Relaxed structures from a DFT study of interstitial H near the interface of HfO2 on In-terminated InP(001)

They can include metastable forms and reference structures, such as a clean host or a free molecule. Learned potentials proposed many of the starting structures, and made any amorphous part.

A periodic cell (H3Hf40In48O91P40, charge -1), relaxed in r2SCAN:
222
Lattice="11.8136 0 0 0 11.8136 0 -0.8021 0.7051 27.9106" pbc="T T T"
O 1.466 1.557 0.182
In 9.171 5.431 0.238
In 11.684 8.858 0.236
In 5.246 9.223 0.231
In 8.479 0.105 0.657
In 10.865 3.246 0.708
In 2.728 0.115 1.165
P 1.104 4.638 1.55
P 6.989 4.574 1.567
P 9.961 7.537 1.591
P 3.942 7.555 1.68
P 4.296 1.883 1.93
P 6.803 10.458 1.874
P 1.005 10.369 2.016
P 9.822 1.53 2.216
In 5.48 6.013 3.061
In 11.472 6.056 3.109
In 8.438 8.947 3.141
In 2.497 3.269 3.165
In 8.272 3.174 3.34
In 5.512 0.181 3.419
In 2.553 8.9 3.369
In 11.416 11.896 3.5
P 6.953 7.47 4.633
P 1.147 1.676 4.734
P 4.027 4.648 4.702
P 9.919 4.637 4.675
P 1.035 7.456 4.783
P 9.861 10.368 4.782
P 3.997 10.468 4.806
P 6.96 1.644 4.894
In 11.394 3.13 6.146
In 5.438 3.166 6.231
In 2.576 6.059 6.235
In 8.44 6.062 6.178
In 5.542 8.966 6.18
In 11.393 8.962 6.238
In 2.536 0.171 6.254
In 8.49 11.935 6.251
P 9.985 1.613 7.691
P 4.006 1.669 7.714
P 1.058 4.588 7.665
P 6.965 4.602 7.708
P 4.044 7.545 7.714
P 9.913 7.504 7.702
P 7.013 10.436 7.69
P 1.048 10.486 7.703
In 8.476 3.095 9.122
In 5.537 11.973 9.076
In 2.525 3.155 9.162
In 5.505 6.076 9.212
In 11.427 6.067 9.158
In 2.543 9.023 9.17
In 8.494 8.988 9.199
In 11.427 11.956 9.225
P 7.011 1.586 10.59
P 9.958 4.569 10.596
P 4.065 10.537 10.563
P 1.088 1.688 10.662
P 3.949 4.645 10.688
P 7.023 7.522 10.683
P 1.061 7.553 10.665
P 10.012 10.399 10.712
In 5.474 3.075 11.975
In 5.532 9.084 12.04
In 2.63 12.03 12.032
In -0.318 3.245 12.132
In 8.529 6.007 12.122
In 8.484 11.893 12.066
In 2.465 6.128 12.241
In 11.433 8.906 12.315
P 9.952 1.672 13.423
P 6.944 4.507 13.444
P 1.279 10.522 13.523
P 4.108 1.636 13.607
P 4.056 7.71 13.564
P 6.987 10.487 13.59
P 9.95 7.331 13.743
P 0.902 4.762 13.785
In 11.332 11.876 14.69
In 8.287 2.903 14.845
In 2.788 3.436 14.755
In 5.607 6.147 14.792
In 8.386 8.902 14.998
In 2.947 9.397 15.114
In 5.741 12.126 15.089
O 10.154 10.204 15.177
O 3.972 5.07 15.567
O 9.498 4.314 15.848
In 11.035 6.019 15.767
O 7.229 1.477 15.929
O 7.082 7.198 15.867
O 4.475 10.618 16.041
H 2.126 8.984 16.565
O -0.376 7.962 16.713
O -0.188 11.828 16.749
O 2.517 3.1 16.81
O 0.988 5.678 17.117
Hf 10.712 9.87 17.054
O 8.623 9.046 17.159
Hf 3.183 5.141 17.427
O 5.081 1.168 17.586
O 7.024 3.632 17.66
Hf 8.951 4.091 17.752
O 3.027 7.145 17.836
O 6.836 11.251 17.809
O 9.126 2.048 17.893
O -0.039 2.834 17.936
O 10.279 5.764 17.87
Hf 7.222 7.42 17.856
Hf 4.854 10.88 17.97
Hf 7.122 1.535 18.154
Hf 3.417 2.038 18.236
Hf 1.005 7.582 18.215
O 4.438 3.862 18.321
O 5.482 6.32 18.292
O 5.859 8.818 18.301
O 9.766 11.133 18.334
Hf 10.944 1.086 18.373
O 0.586 9.571 18.354
O 2.953 11.806 18.421
Hf 0.107 4.571 18.767
O 7.872 5.625 18.9
Hf 8.118 10.195 19.068
O 2.085 4.848 19.177
Hf 6.012 4.598 19.43
Hf 4.284 7.681 19.404
O 8.53 7.999 19.409
O 4.004 9.796 19.533
O 9.955 4.163 19.568
O 0.478 11.925 19.61
Hf 1.892 10.461 19.685
O 6.324 2.625 19.831
O -0.183 6.848 19.829
O 2.166 8.212 19.934
O 7.745 12.308 19.905
Hf 9.564 6.344 19.97
O 3.129 2.488 20.15
O 10.414 1.503 20.494
O 4.247 5.621 20.454
O 9.503 10.17 20.642
O 6.821 9.866 20.671
O 5.04 12.134 20.681
O 0.348 4.088 20.759
Hf 2.354 4.324 21.133
O 0.583 9.924 21.345
Hf 10.987 11.485 21.257
Hf 6.793 1.456 21.421
Hf 10.257 3.3 21.421
O 4.879 8.022 21.358
Hf 4.982 10.234 21.436
O 6.557 5.048 21.462
O 2.867 11.114 21.502
O 9.369 5.258 21.692
Hf 1.081 7.825 21.749
Hf 3.428 1.285 21.774
O 8.283 2.793 22.032
O 2.047 6.056 22.238
Hf 8.23 9.987 22.19
O 2.026 2.718 22.31
Hf 5.063 6.167 22.317
O 5.046 2.149 22.541
O 8.199 8.078 22.575
O 6.787 11.521 22.64
O 0.463 12.284 22.618
O -0.401 7.82 22.949
O 9.752 11.237 22.874
O 2.398 8.811 22.962
O 3.994 4.575 23.093
O -0.543 3.398 23.184
Hf 7.899 4.689 23.152
Hf 1.632 10.689 23.296
O 4.751 10.2 23.432
O 2.744 0.763 23.747
Hf 0.85 2.053 23.917
O 6.555 6.088 23.855
O 4.129 6.883 24.113
O 9.172 6.04 24.196
O 0.447 5.861 24.33
O 8.068 9.958 24.344
O 6.62 3.332 24.37
Hf 2.413 5.662 24.382
O 0.003 10.004 24.383
Hf 4.659 3.044 24.459
O 9.038 3.57 24.568
Hf 8.114 7.819 24.554
O 2.311 3.576 24.696
Hf 6.311 11.043 24.652
O 10.897 0.977 24.773
Hf 10.678 4.735 24.779
Hf 3.817 8.856 24.781
O 5.19 0.986 24.941
O 6.074 8.47 24.863
Hf 9.984 10.834 24.852
Hf -0.119 7.906 24.98
O 2.531 10.398 25.118
O 7.985 12.245 25.213
O 2.005 7.617 25.262
O 9.834 8.691 25.415
Hf 7.922 2.316 25.665
Hf 5.577 6.591 25.736
O -0.029 3.35 25.829
Hf 3.403 12.134 25.81
O 1.449 1.273 25.862
O 4.949 4.667 25.935
O 4.9 10.507 26.113
O 10.681 6.175 26.332
O 7.433 6.793 26.403
O 3.726 2.418 26.491
O 2.239 5.299 26.644
Hf -0.587 1.326 26.68
Hf 1.85 3.33 26.706
O 4.225 7.845 26.679
O 10.628 11.209 26.842
O 9.526 2.346 27.016
H -0.542 6.139 27.097
O 0.349 8.376 27.074
O 6.736 2.342 27.318
In 2.109 7.254 27.467
H 8.379 11.321 27.672
O 3.107 11.556 27.742
In 5.093 3.53 27.864

A periodic cell (H3Hf40In48O91P40, charge -1), relaxed in r2SCAN:
222
Lattice="11.8136 0 0 0 11.8136 0 -0.8021 0.7051 27.9106" pbc="T T T"
O 1.456 1.548 0.176
In 5.197 9.106 0.179
In 11.615 8.935 0.26
In 8.979 5.474 0.386
In 10.811 3.322 0.614
In 8.442 0.118 0.669
In 2.723 0.087 1.137
P 6.912 4.545 1.632
P 1.061 4.662 1.554
P 3.849 7.5 1.64
P 9.92 7.572 1.625
P 6.746 10.433 1.826
P 4.274 1.885 1.898
P 0.979 10.393 2.039
P 9.816 1.59 2.174
In 2.503 3.282 3.15
In 5.416 6.063 3.078
In 11.439 6.094 3.132
In 8.391 8.995 3.153
In 5.489 0.172 3.385
In 8.264 3.163 3.375
In 2.54 8.891 3.35
In 11.389 0.136 3.483
P 6.925 7.493 4.636
P 1.132 1.713 4.724
P 4.006 4.658 4.711
P 9.9 4.654 4.684
P 1.016 7.478 4.793
P 9.844 10.409 4.772
P 3.971 10.476 4.79
P 6.926 1.631 4.89
In 2.518 0.189 6.237
In 5.423 3.171 6.231
In 11.383 3.151 6.155
In 2.553 6.071 6.241
In 8.415 6.084 6.18
In 5.514 8.988 6.183
In 11.369 8.994 6.233
In 8.469 11.949 6.259
P 9.97 1.628 7.69
P 3.988 1.677 7.711
P 1.043 4.603 7.676
P 6.95 4.612 7.705
P 9.897 7.525 7.697
P 4.026 7.558 7.715
P 6.995 10.446 7.695
P 1.034 10.507 7.697
In 8.464 3.11 9.126
In 5.522 11.987 9.078
In 2.513 3.165 9.166
In 5.49 6.087 9.212
In 11.41 6.088 9.159
In 2.527 9.04 9.169
In 8.479 9.001 9.203
In 11.414 11.971 9.227
P 7 1.598 10.59
P 9.948 4.583 10.596
P 4.054 10.547 10.564
P 1.078 1.699 10.665
P 3.94 4.654 10.69
P 7.012 7.53 10.684
P 1.05 7.568 10.666
P 10.003 10.41 10.712
In 5.466 3.085 11.981
In 5.525 9.095 12.041
In 2.624 12.041 12.036
In -0.327 3.257 12.134
In 8.521 6.019 12.127
In 8.474 11.903 12.069
In 2.457 6.14 12.241
In 11.425 8.918 12.32
P 9.946 1.681 13.423
P 6.939 4.515 13.446
P 1.276 10.53 13.524
P 4.103 1.643 13.613
P 4.051 7.718 13.563
P 6.981 10.496 13.594
P 9.948 7.337 13.745
P 0.898 4.771 13.788
In 11.329 11.885 14.688
In 8.283 2.913 14.85
In 2.784 3.446 14.762
In 5.604 6.157 14.793
In 8.386 8.911 15.001
In 2.948 9.405 15.117
In 5.737 12.133 15.099
O 10.159 10.207 15.175
O 3.973 5.076 15.568
O 9.5 4.319 15.85
In 11.041 6.022 15.772
O 7.237 1.476 15.929
O 7.085 7.202 15.865
O 4.48 10.617 16.046
H 2.126 8.978 16.562
O -0.364 7.961 16.713
O -0.17 11.827 16.744
O 2.529 3.104 16.816
Hf 10.729 9.87 17.05
O 1.001 5.681 17.121
O 8.634 9.043 17.157
Hf 3.205 5.144 17.439
O 5.095 1.165 17.583
O 7.038 3.627 17.661
Hf 8.962 4.088 17.755
O 3.04 7.149 17.843
O 6.849 11.247 17.808
O 9.138 2.044 17.894
O -0.035 2.838 17.934
O 10.287 5.763 17.871
Hf 7.233 7.412 17.856
Hf 4.867 10.876 17.977
Hf 7.135 1.533 18.154
Hf 3.43 2.036 18.237
Hf 1.018 7.58 18.218
O 4.454 3.856 18.325
O 5.492 6.312 18.288
O 5.874 8.811 18.301
O 9.779 11.134 18.323
Hf 10.96 1.084 18.37
O 0.602 9.569 18.353
O 2.969 11.803 18.425
Hf 0.12 4.574 18.769
O 7.882 5.619 18.91
Hf 8.134 10.187 19.059
O 2.098 4.851 19.179
Hf 6.023 4.598 19.444
Hf 4.3 7.681 19.41
O 8.545 7.992 19.404
O 4.023 9.793 19.538
O 9.966 4.165 19.572
O 0.496 11.921 19.605
Hf 1.91 10.452 19.689
O 6.342 2.621 19.835
O -0.173 6.839 19.828
O 2.178 8.211 19.942
O 7.759 12.299 19.906
Hf 9.574 6.342 19.981
O 3.14 2.483 20.149
O 10.429 1.497 20.484
O 4.277 5.617 20.452
O 9.532 10.161 20.626
O 6.843 9.848 20.662
O 5.051 12.132 20.675
O 0.36 4.09 20.76
Hf 2.361 4.33 21.136
O 0.606 9.919 21.347
Hf 11.009 11.479 21.252
Hf 6.804 1.443 21.417
Hf 10.259 3.287 21.416
O 4.884 8.027 21.366
O 6.566 5.049 21.476
Hf 5.011 10.233 21.455
O 2.891 11.098 21.51
O 9.385 5.248 21.708
Hf 3.444 1.28 21.771
Hf 1.099 7.806 21.758
O 8.29 2.78 22.031
O 2.127 6.07 22.218
Hf 8.258 9.975 22.172
O 2.052 2.721 22.313
Hf 5.065 6.171 22.332
O 5.06 2.146 22.54
O 8.26 8.066 22.558
O 6.765 11.474 22.626
O 0.488 12.284 22.609
O -0.4 7.807 22.943
O 9.754 11.262 22.852
O 2.355 8.777 23.027
O 4.032 4.579 23.131
O -0.52 3.385 23.162
Hf 7.906 4.685 23.162
Hf 1.656 10.69 23.292
O 4.724 10.174 23.445
O 2.763 0.76 23.747
Hf 0.875 2.047 23.913
O 6.576 6.111 23.854
O 4.146 6.909 24.138
O 0.517 5.828 24.243
O 9.18 6.018 24.224
O 8.115 9.957 24.319
O 6.635 3.342 24.376
Hf 2.46 5.651 24.449
O 0.007 10.022 24.361
Hf 4.673 3.031 24.459
Hf 8.148 7.821 24.539
O 9.072 3.558 24.555
Hf 6.32 10.99 24.644
O 2.348 3.553 24.703
Hf 10.729 4.736 24.716
O 10.904 0.982 24.754
O 6.142 8.51 24.847
Hf 3.8 8.853 24.849
Hf 9.998 10.842 24.834
O 5.215 0.964 24.93
Hf -0.05 7.934 24.957
O 2.514 10.399 25.132
O 7.99 12.229 25.217
O 2.013 7.569 25.39
O 9.865 8.661 25.413
Hf 7.935 2.31 25.646
Hf 5.607 6.625 25.747
O -0.009 3.339 25.794
Hf 3.429 12.12 25.809
O 1.456 1.254 25.861
O 4.953 4.69 25.944
O 4.892 10.505 26.099
O 11.03 6.218 26.238
O 7.463 6.803 26.426
O 3.753 2.395 26.484
Hf -0.594 1.344 26.66
Hf 1.864 3.282 26.706
O 2.245 5.241 26.675
O 4.353 7.911 26.698
H 10.345 6.561 26.82
O 10.593 11.243 26.826
O 9.533 2.388 27.003
O 0.3 8.516 27.09
O 6.748 2.363 27.306
In 1.662 7.033 27.649
H 8.416 11.343 27.732
O 3.119 11.529 27.74
In 5.091 3.541 27.836

A periodic cell (H3Hf40In48O91P40, net moment 1 μB), relaxed in r2SCAN:
222
Lattice="11.8136 0 0 0 11.8136 0 -0.8021 0.7051 27.9106" pbc="T T T"
O 1.306 1.66 0.197
In 11.66 8.822 0.22
In 5.417 9.18 0.281
In 8.004 6.733 0.501
In 8.604 0.2 0.637
In 11.406 3.116 0.606
In 2.745 0.115 1.101
P 6.925 4.622 1.576
P 1.176 4.856 1.601
P 3.923 7.609 1.639
P 4.235 1.978 1.821
P 9.983 7.7 1.754
P 0.97 10.437 1.948
P 6.853 10.627 1.876
P 9.902 1.765 2.105
In 5.426 6.096 3.089
In 2.524 3.382 3.181
In 11.451 6.107 3.189
In 8.438 9.165 3.24
In 8.344 3.323 3.322
In 2.552 8.986 3.325
In 11.419 0.228 3.431
In 5.498 0.315 3.373
P 6.95 7.57 4.615
P 1.165 1.77 4.709
P 4.029 4.73 4.736
P 9.925 4.726 4.737
P 6.979 1.771 4.829
P 1.037 7.574 4.779
P 3.997 10.57 4.753
P 9.905 10.552 4.803
In 2.546 0.25 6.237
In 5.469 3.247 6.237
In 11.413 3.191 6.171
In 2.56 6.159 6.244
In 8.419 6.177 6.197
In 5.525 9.061 6.159
In 11.406 9.083 6.245
In 8.468 0.251 6.255
P 4.022 1.74 7.695
P 9.984 1.696 7.703
P 1.064 4.666 7.667
P 6.973 4.687 7.716
P 4.046 7.632 7.706
P 9.923 7.605 7.69
P 7.01 10.52 7.665
P 1.067 10.581 7.709
In 8.476 3.171 9.138
In 5.533 12.035 9.074
In 2.533 3.217 9.155
In 5.494 6.149 9.214
In 11.418 6.141 9.153
In 2.543 9.092 9.178
In 8.486 9.069 9.19
In 11.421 12.023 9.236
P 7.016 1.639 10.586
P 9.964 4.635 10.598
P 4.072 10.594 10.566
P 1.094 1.751 10.656
P 3.952 4.699 10.684
P 1.06 7.611 10.661
P 7.027 7.586 10.672
P 10.01 10.454 10.713
In 5.47 3.117 11.972
In 5.533 9.13 12.042
In 2.623 12.076 12.03
In -0.323 3.29 12.133
In 8.517 6.059 12.119
In 8.475 11.935 12.074
In 2.455 6.17 12.235
In 11.421 8.945 12.319
P 9.959 1.703 13.427
P 6.943 4.542 13.438
P 4.056 7.737 13.549
P 1.276 10.558 13.515
P 4.111 1.667 13.603
P 6.986 10.52 13.602
P 9.947 7.353 13.746
P 0.903 4.796 13.789
In 11.326 11.892 14.697
In 8.276 2.924 14.833
In 2.781 3.452 14.752
In 5.586 6.164 14.786
In 8.375 8.912 15.001
In 2.931 9.408 15.101
In 5.718 12.141 15.103
O 10.162 10.204 15.177
O 3.967 5.077 15.583
In 11.027 6.005 15.766
O 7.229 1.488 15.922
O 9.49 4.322 15.861
O 7.07 7.19 15.872
O 4.458 10.612 16.041
H 2.102 8.931 16.526
O -0.382 7.931 16.723
O 2.517 3.08 16.809
O -0.167 11.809 16.752
Hf 10.729 9.85 17.042
O 0.984 5.646 17.129
O 8.628 9.03 17.158
Hf 3.163 5.116 17.436
O 5.078 1.144 17.565
O 7.021 3.608 17.676
Hf 8.954 4.068 17.762
O 3.023 7.123 17.839
O 6.836 11.224 17.782
O 9.13 2.024 17.895
O -0.035 2.809 17.936
O 10.285 5.741 17.902
Hf 7.21 7.389 17.858
Hf 4.855 10.847 17.969
Hf 7.126 1.504 18.131
Hf 3.416 2.01 18.23
Hf 1.002 7.544 18.22
O 4.424 3.84 18.333
O 5.482 6.291 18.334
O 5.848 8.792 18.28
O 0.607 9.537 18.346
O 9.776 11.112 18.318
Hf 10.952 1.06 18.372
O 2.957 11.777 18.434
Hf 0.104 4.537 18.779
O 7.871 5.588 18.911
Hf 8.128 10.165 19.029
O 2.073 4.845 19.205
Hf 6.015 4.546 19.419
Hf 4.273 7.653 19.414
O 8.529 7.962 19.397
O 4.005 9.76 19.539
O 9.954 4.126 19.581
O 0.485 11.887 19.611
Hf 1.897 10.419 19.679
O 6.308 2.563 19.817
O -0.187 6.83 19.864
O 7.751 12.251 19.884
Hf 9.551 6.314 19.985
O 2.166 8.164 19.951
O 3.115 2.461 20.149
O 10.42 1.463 20.493
O 4.186 5.609 20.491
O 6.833 9.797 20.635
O 9.529 10.114 20.609
O 5.031 12.085 20.652
O 0.344 4.028 20.764
Hf 2.347 4.292 21.161
Hf 10.996 11.447 21.249
O 0.584 9.878 21.342
Hf 6.788 1.382 21.384
Hf 10.262 3.256 21.421
O 4.88 7.991 21.373
Hf 5.008 10.194 21.445
O 6.529 4.985 21.451
O 2.881 11.058 21.515
O 9.353 5.199 21.709
Hf 1.022 7.767 21.724
Hf 3.419 1.241 21.753
O 8.259 2.729 21.978
Hf 8.244 9.892 22.131
O 2.028 2.668 22.319
Hf 5.052 6.124 22.313
O 1.882 5.963 22.358
O 5.04 2.082 22.525
O 8.253 7.974 22.523
O 6.741 11.395 22.604
O 0.484 12.244 22.607
O 9.71 11.216 22.831
O -0.454 7.72 22.93
O 2.294 8.717 23.02
O 3.967 4.531 23.07
Hf 7.877 4.592 23.12
O -0.516 3.375 23.19
Hf 1.677 10.661 23.272
O 4.694 10.113 23.438
O 2.76 0.746 23.769
O 6.569 6.048 23.829
Hf 0.857 2.012 23.925
O 4.099 6.823 24.11
O 6.591 3.277 24.343
O 9.145 5.912 24.264
O 8.088 9.853 24.279
O -0.011 10.023 24.314
Hf 4.636 2.972 24.415
O 9.022 3.389 24.447
Hf 2.342 5.653 24.423
Hf 8.127 7.725 24.497
Hf 6.3 10.9 24.621
O 10.901 0.903 24.735
O 2.287 3.561 24.694
O 0.313 5.911 24.706
Hf 10.61 4.588 24.824
O 6.112 8.427 24.843
Hf 9.92 10.802 24.802
O 5.239 0.881 24.934
Hf -0.04 8.042 24.898
Hf 3.798 8.786 24.855
O 2.511 10.353 25.131
O 8 12.096 25.212
O 2.04 7.593 25.355
O 9.859 8.567 25.37
Hf 7.907 2.199 25.604
Hf 5.585 6.508 25.69
O 0.008 3.203 25.768
Hf 3.449 12.056 25.827
O 4.931 4.607 25.899
O 1.478 1.178 25.953
O 4.891 10.404 26.111
O 3.753 2.355 26.423
O 7.462 6.697 26.434
Hf -0.587 1.203 26.637
Hf 1.882 3.252 26.691
O 2.235 5.209 26.706
O 4.285 7.717 26.665
O 9.979 4.991 26.816
H 9.168 5.529 26.843
O 10.624 11.093 26.765
O 9.491 2.131 26.95
O 0.196 8.215 27.057
O 6.756 2.345 27.276
In 1.959 7.135 27.555
In 5.111 3.528 27.795
O 3.216 11.541 27.785
H 8.52 11.292 27.862

A periodic cell (H3Hf40In48O91P40, charge +1), relaxed in HSE06:
222
Lattice="11.8136 0 0 0 11.8136 0 -0.8021 0.7051 27.9106" pbc="T T T"
O 1.337 1.619 0.224
In 9.1 5.565 0.18
In 5.296 9.38 0.294
In 11.467 9.081 0.438
In 8.855 0.257 0.664
H 9.878 10.519 0.687
In 11.619 3.201 0.777
In 2.739 0.18 1.167
P 7.159 4.499 1.537
P 4.063 7.609 1.632
P 1.405 4.887 1.704
P 10.03 7.437 1.687
P 7.033 10.589 1.729
P 4.34 1.936 1.868
P 1.093 10.413 2.074
P 10.099 1.796 2.182
In 5.673 6.093 3.011
In 8.501 9.014 3.131
In 5.667 0.236 3.313
In 2.696 3.355 3.275
In 11.596 6.092 3.257
In 8.458 3.256 3.39
In 2.697 8.93 3.37
In 11.527 0.196 3.519
P 7.064 7.539 4.628
P 4.241 4.747 4.704
P 9.965 10.442 4.729
P 4.149 10.542 4.733
P 1.289 1.75 4.751
P 7.087 1.685 4.828
P 10.046 4.69 4.76
P 1.172 7.547 4.817
In 2.685 0.214 6.236
In 5.597 3.202 6.228
In 11.522 3.158 6.205
In 2.709 6.109 6.241
In 8.544 6.14 6.211
In 5.63 9.027 6.174
In 11.494 9.056 6.237
In 8.575 11.969 6.237
P 10.072 1.634 7.678
P 4.134 1.718 7.689
P 1.183 4.642 7.663
P 7.084 4.649 7.705
P 4.149 7.604 7.708
P 10.026 7.582 7.692
P 7.105 10.478 7.676
P 1.169 10.553 7.679
In 8.575 3.123 9.124
In 11.515 6.108 9.149
In 5.625 12.003 9.077
In 2.629 3.18 9.152
In 5.595 6.108 9.201
In 8.578 9.029 9.198
In 2.622 9.06 9.166
In 11.517 11.983 9.217
P 7.098 1.617 10.575
P 1.166 1.723 10.636
P 10.047 4.603 10.582
P 4.138 10.572 10.553
P 4.036 4.679 10.662
P 1.134 7.592 10.652
P 7.108 7.551 10.662
P 10.096 10.431 10.701
In 5.545 3.098 11.949
In 5.595 9.091 12.014
In 2.68 12.051 12.017
In -0.248 3.258 12.124
In 8.582 6.013 12.108
In 8.556 11.914 12.053
In 2.523 6.14 12.212
In -0.325 8.917 12.309
P 10.007 1.689 13.423
P 6.993 4.521 13.433
P 4.109 7.719 13.525
P 1.312 10.552 13.506
P 4.165 1.663 13.565
P 7.052 10.489 13.561
P 9.987 7.335 13.739
P 0.966 4.781 13.762
In 2.842 3.442 14.732
In 11.351 11.865 14.696
In 8.312 2.893 14.831
In 5.611 6.132 14.774
In 8.4 8.885 14.995
In 5.774 12.113 15.025
In 2.979 9.4 15.062
O 10.176 10.188 15.172
O 3.987 5.082 15.601
In 10.995 6.007 15.778
O 7.191 1.511 15.922
O 9.473 4.312 15.883
O 7.063 7.167 15.885
O 4.47 10.661 15.997
H 2.174 8.928 16.505
O -0.415 7.938 16.735
O 2.508 3.08 16.784
O -0.227 11.834 16.757
Hf 10.698 9.866 17.049
O 0.928 5.646 17.133
O 8.596 9.054 17.15
Hf 3.091 5.104 17.417
O 5.042 1.162 17.638
O 6.974 3.622 17.721
Hf 8.905 4.089 17.78
O 6.798 11.247 17.793
O 9.085 2.048 17.91
O 10.243 5.752 17.919
O 2.975 7.104 17.863
Hf 7.166 7.413 17.864
Hf 4.818 10.866 17.937
O -0.058 2.815 17.97
Hf 7.077 1.525 18.148
Hf 3.371 2.026 18.244
Hf 0.957 7.552 18.218
O 5.789 8.817 18.248
O 0.593 9.549 18.324
O 9.739 11.122 18.329
Hf 10.897 1.082 18.381
O 4.368 3.872 18.357
O 5.466 6.332 18.416
O 2.912 11.793 18.422
Hf 0.047 4.547 18.801
O 7.831 5.607 18.925
Hf 8.085 10.187 19.027
O 2.016 4.835 19.206
Hf 5.965 4.561 19.447
Hf 4.229 7.682 19.418
O 8.483 7.982 19.391
O 3.969 9.79 19.536
O 9.904 4.149 19.6
O 0.42 11.893 19.622
Hf 1.849 10.45 19.666
O 6.279 2.585 19.862
O -0.227 6.858 19.871
O 7.695 12.272 19.904
Hf 9.491 6.326 19.996
O 2.121 8.194 19.952
O 3.054 2.473 20.164
O 10.375 1.493 20.525
O 4.106 5.608 20.539
O 6.774 9.815 20.63
O 9.472 10.132 20.617
O 4.982 12.115 20.712
O 0.281 4.065 20.795
Hf 2.286 4.301 21.16
O 0.53 9.893 21.348
Hf 10.929 11.47 21.253
Hf 6.737 1.394 21.408
O 4.811 8.004 21.385
Hf 4.951 10.216 21.446
Hf 10.213 3.297 21.469
O 6.456 5.003 21.497
O 2.815 11.08 21.504
O 9.263 5.211 21.717
Hf 0.976 7.789 21.685
Hf 3.361 1.26 21.769
O 8.216 2.74 22.075
Hf 8.183 9.887 22.124
O 1.952 2.683 22.326
Hf 4.974 6.138 22.336
O 1.8 5.984 22.369
O 4.976 2.11 22.546
O 8.169 7.969 22.507
O 6.684 11.376 22.631
O 0.414 12.263 22.621
O 9.641 11.216 22.842
O -0.522 7.706 22.891
O 2.207 8.72 23.041
O 3.894 4.547 23.13
Hf 7.826 4.598 23.159
O -0.664 3.396 23.275
Hf 1.611 10.687 23.256
O 4.576 10.155 23.436
O 2.721 0.756 23.756
Hf 0.728 2.065 23.901
O 6.487 6.067 23.861
O 3.982 6.822 24.15
O 6.524 3.264 24.341
O 9.058 5.925 24.298
O 8.035 9.826 24.269
O -0.087 10.025 24.281
Hf 4.587 3.003 24.407
Hf 2.191 5.676 24.421
Hf 8.028 7.73 24.48
Hf 6.226 10.836 24.627
O 8.909 3.432 24.662
O 2.11 3.612 24.681
O 10.803 0.917 24.754
O 0.153 5.91 24.797
Hf -0.148 8.042 24.788
O 5.983 8.486 24.808
Hf 3.692 8.81 24.83
Hf 9.858 10.806 24.803
O 5.226 0.885 24.962
O 2.417 10.384 25.129
Hf 10.401 4.658 25.168
O 7.922 11.975 25.33
O 1.887 7.643 25.389
O 9.804 8.531 25.356
Hf 7.746 2.106 25.613
Hf 5.484 6.537 25.707
Hf 3.384 12.092 25.77
O 1.401 1.24 25.888
O -0.13 3.23 25.907
O 4.965 4.617 25.999
O 4.784 10.415 26.12
O 3.688 2.389 26.369
O 7.335 6.859 26.394
Hf -0.633 1.207 26.639
Hf 1.829 3.265 26.661
O 2.216 5.227 26.68
O 4.157 7.731 26.655
O 10.7 11.055 26.729
O 9.336 1.905 26.99
O 9.85 5.1 27.164
O 6.732 2.273 27.332
O 0.048 8.108 27.285
In 2.127 7.149 27.528
H -0.506 7.376 27.588
In 5.122 3.481 27.826
O 3.119 11.638 27.756
